Relaxed surfaces of PdPt3Sn4S4 (P1)

Miller indices refer to the conventional cell with roughly a = 6.1 Å, b = 6.2 Å, c = 6.1 Å, alpha = 90.0°, beta = 90.0°, gamma = 90.0°. A slab's termination, or an adsorbate's site, needn't be the most stable one. Unless it was free, the lattice is the bulk crystal's, which may come from another functional.

A (010) slab (2 Pd, 6 Pt, 8 S and 8 Sn atoms), relaxed in r2SCAN+rVV10 with the first 12 atoms held:
24
Lattice="6.1188 0 0 -0.0226 6.1451 0 0 0 25.0198" pbc="T T F"
S 5.141 0.783 5.891
S 2.079 2.281 5.9
Pt 2.954 0.136 6.634
Pt 5.997 2.932 6.622
Sn 0.538 5.433 7.242
Sn 3.605 3.771 7.267
Sn 3.755 0.68 9.008
Sn 0.665 2.32 8.989
Pt 3.039 3.068 9.814
Pd -0.019 6.051 9.821
S 5.343 3.747 10.476
S 2.31 5.354 10.471
S 5.363 0.708 12.108
S 2.296 2.271 12.097
Pt 3.079 0.035 12.76
Pt -0.005 2.94 12.757
Sn 3.771 3.763 13.481
Sn 0.709 5.366 13.488
Sn 3.683 0.663 15.291
Sn 0.591 2.294 15.283
Pt 2.989 3.144 15.871
Pd 6.049 5.932 15.898
S 5.163 3.771 16.606
S 2.134 5.281 16.584

A (010) slab (2 Pd, 6 Pt, 8 S and 8 Sn atoms), relaxed in r2SCAN+rVV10 with the first 12 atoms held:
24
Lattice="6.1188 0 0 -0.0226 6.1451 0 0 0 25.0198" pbc="T T F"
S 5.115 3.758 5.915
S 2.085 5.268 5.937
Pt 2.933 3.119 6.639
Pd 5.997 5.934 6.622
Sn 3.626 0.637 7.264
Sn 0.535 2.302 7.279
Sn 3.715 3.733 9
Sn 0.651 5.39 9.018
Pt 6.082 2.976 9.814
Pt 3.029 6.139 9.808
S 5.346 0.703 10.471
S 2.285 2.281 10.476
S 5.355 3.76 12.103
S 2.324 5.345 12.106
Pt 3.072 3.112 12.762
Pd 0.019 6.005 12.755
Sn 3.822 0.704 13.464
Sn 0.723 2.29 13.49
Sn 3.679 3.786 15.289
Sn 0.617 5.412 15.313
Pt 3.029 0.148 15.871
Pt 6.07 2.918 15.887
S 5.21 0.782 16.618
S 2.146 2.279 16.616

A (010) slab with CO added as an adsorbate (1 C, 1 O, 2 Pd, 6 Pt, 8 S and 8 Sn atoms), relaxed in r2SCAN+rVV10 with the first 12 atoms held:
26
Lattice="6.1188 0 0 -0.0226 6.1451 0 0 0 25.0198" pbc="T T F"
S 5.115 3.758 5.915
S 2.085 5.268 5.937
Pt 2.933 3.119 6.639
Pd 5.997 5.934 6.622
Sn 3.626 0.637 7.264
Sn 0.535 2.302 7.279
Sn 3.715 3.733 9
Sn 0.651 5.39 9.018
Pt 6.082 2.976 9.814
Pt 3.029 6.139 9.808
S 5.346 0.703 10.471
S 2.285 2.281 10.476
S 5.344 3.75 12.08
S 2.303 5.333 12.089
Pt 3.034 3.088 12.737
Pd 0.009 6.031 12.726
Sn 3.801 0.698 13.416
Sn 0.663 2.337 13.582
Sn 3.64 3.795 15.23
Sn 0.629 5.484 15.249
Pt 3.045 0.153 15.844
Pt 6.062 3.033 16.064
S 5.224 0.757 16.595
S 2.246 2.282 16.665
C 5.659 3.677 17.848
O 5.441 4.01 18.911

A (010) slab with CO added as an adsorbate (1 C, 1 O, 2 Pd, 6 Pt, 8 S and 8 Sn atoms), relaxed in r2SCAN+rVV10 with the first 12 atoms held:
26
Lattice="6.1188 0 0 -0.0226 6.1451 0 0 0 25.0198" pbc="T T F"
S 5.141 0.783 5.891
S 2.079 2.281 5.9
Pt 2.954 0.136 6.634
Pt 5.997 2.932 6.622
Sn 0.538 5.433 7.242
Sn 3.605 3.771 7.267
Sn 3.755 0.68 9.008
Sn 0.665 2.32 8.989
Pt 3.039 3.068 9.814
Pd -0.019 6.051 9.821
S 5.343 3.747 10.476
S 2.31 5.354 10.471
S 5.341 0.716 12.093
S 2.287 2.279 12.074
Pt 3.073 0.012 12.733
Pt 6.075 2.958 12.732
Sn 0.692 5.363 13.429
Sn 3.708 3.722 13.571
Sn 3.708 0.588 15.236
Sn 0.553 2.273 15.224
Pd 6.073 5.905 15.861
Pt 2.98 3.018 16.047
S 2.155 5.296 16.559
S 5.267 3.747 16.665
C 2.564 2.377 17.829
O 2.341 2.047 18.892

A (010) slab with CO added as an adsorbate (1 C, 1 O, 2 Pd, 6 Pt, 8 S and 8 Sn atoms), relaxed in r2SCAN+rVV10 with the first 12 atoms held:
26
Lattice="6.1188 0 0 -0.0226 6.1451 0 0 0 25.0198" pbc="T T F"
S 5.141 0.783 5.891
S 2.079 2.281 5.9
Pt 2.954 0.136 6.634
Pt 5.997 2.932 6.622
Sn 0.538 5.433 7.242
Sn 3.605 3.771 7.267
Sn 3.755 0.68 9.008
Sn 0.665 2.32 8.989
Pt 3.039 3.068 9.814
Pd -0.019 6.051 9.821
S 5.343 3.747 10.476
S 2.31 5.354 10.471
S 5.353 0.7 12.087
S 2.278 2.261 12.083
Pt 3.047 0.015 12.738
Pt -0.011 2.955 12.733
Sn 3.756 3.759 13.434
Sn 0.653 5.397 13.564
Sn 3.668 0.67 15.239
Sn 0.629 2.352 15.233
Pt 3.031 3.154 15.848
Pd 6.067 6.04 16.05
S 5.205 3.754 16.584
S 2.248 5.29 16.641
C 5.668 0.557 17.886
O 5.432 0.848 18.954

A (010) slab (2 Pd, 6 Pt, 8 S and 8 Sn atoms), relaxed in HSE06+D4 with the first 12 atoms held:
24
Lattice="6.1188 0 0 -0.0226 6.1451 0 0 0 25.0198" pbc="T T F"
S 5.115 3.758 5.915
S 2.085 5.268 5.937
Pt 2.933 3.119 6.639
Pd 5.997 5.934 6.622
Sn 3.626 0.637 7.264
Sn 0.535 2.302 7.279
Sn 3.715 3.733 9
Sn 0.651 5.39 9.018
Pt 6.082 2.976 9.814
Pt 3.029 6.139 9.808
S 5.346 0.703 10.471
S 2.285 2.281 10.476
S 5.365 3.755 12.081
S 2.339 5.343 12.083
Pt 3.083 3.117 12.694
Pd 0.032 5.993 12.688
Sn 3.849 0.715 13.394
Sn 0.745 2.272 13.422
Sn 3.658 3.801 15.2
Sn 0.597 5.4 15.227
Pt 2.997 0.149 15.78
Pt 6.037 2.921 15.798
S 5.172 0.791 16.464
S 2.109 2.276 16.467

A (010) slab with CO added as an adsorbate (1 C, 1 O, 2 Pd, 6 Pt, 8 S and 8 Sn atoms), relaxed in HSE06+D4 with the first 12 atoms held:
26
Lattice="6.1188 0 0 -0.0226 6.1451 0 0 0 25.0198" pbc="T T F"
S 5.115 3.758 5.915
S 2.085 5.268 5.937
Pt 2.933 3.119 6.639
Pd 5.997 5.934 6.622
Sn 3.626 0.637 7.264
Sn 0.535 2.302 7.279
Sn 3.715 3.733 9
Sn 0.651 5.39 9.018
Pt 6.082 2.976 9.814
Pt 3.029 6.139 9.808
S 5.346 0.703 10.471
S 2.285 2.281 10.476
S 5.353 3.751 12.047
S 2.318 5.334 12.065
Pt 3.049 3.094 12.673
Pd 0.025 6.024 12.665
Sn 3.829 0.71 13.346
Sn 0.681 2.331 13.513
Sn 3.649 3.806 15.146
Sn 0.637 5.475 15.167
Pt 3.044 0.158 15.763
Pt 6.067 3.027 15.972
S 5.221 0.772 16.459
S 2.239 2.287 16.542
C 5.66 3.679 17.751
O 5.436 4.021 18.803
